Relaxed crystal structures

Fe4CoGe (P4/mmm), relaxed in PBEsol:
{"group": "P4/mmm", "cell": {"a": 2.862, "c": 8.21}, "sites": [["Fe", "2g", 0, 0, 0.3322], ["Fe", "2h", 0.5, 0.5, 0.1675], ["Co", "1a", 0, 0, 0], ["Ge", "1d", 0.5, 0.5, 0.5]]}

Fe4CoSn (P4/mmm), relaxed in r2SCAN:
{"group": "P4/mmm", "cell": {"a": 2.962, "c": 8.879}, "sites": [["Fe", "2g", 0, 0, 0.3045], ["Fe", "2h", 0.5, 0.5, 0.1532], ["Co", "1a", 0, 0, 0], ["Sn", "1d", 0.5, 0.5, 0.5]]}

Fe5Co (P4/mmm), relaxed in r2SCAN:
{"group": "P4/mmm", "cell": {"a": 2.839, "c": 8.612}, "sites": [["Fe", "2g", 0, 0, 0.3334], ["Fe", "2h", 0.5, 0.5, 0.1626], ["Co", "1a", 0, 0, 0], ["Fe", "1d", 0.5, 0.5, 0.5]]}

Fe3Si (P4/mmm), relaxed in r2SCAN:
{"group": "P4/mmm", "cell": {"a": 2.978, "c": 5.179}, "sites": [["Fe", "2g", 0, 0, 0.262], ["Fe", "1c", 0.5, 0.5, 0], ["Si", "1d", 0.5, 0.5, 0.5]]}
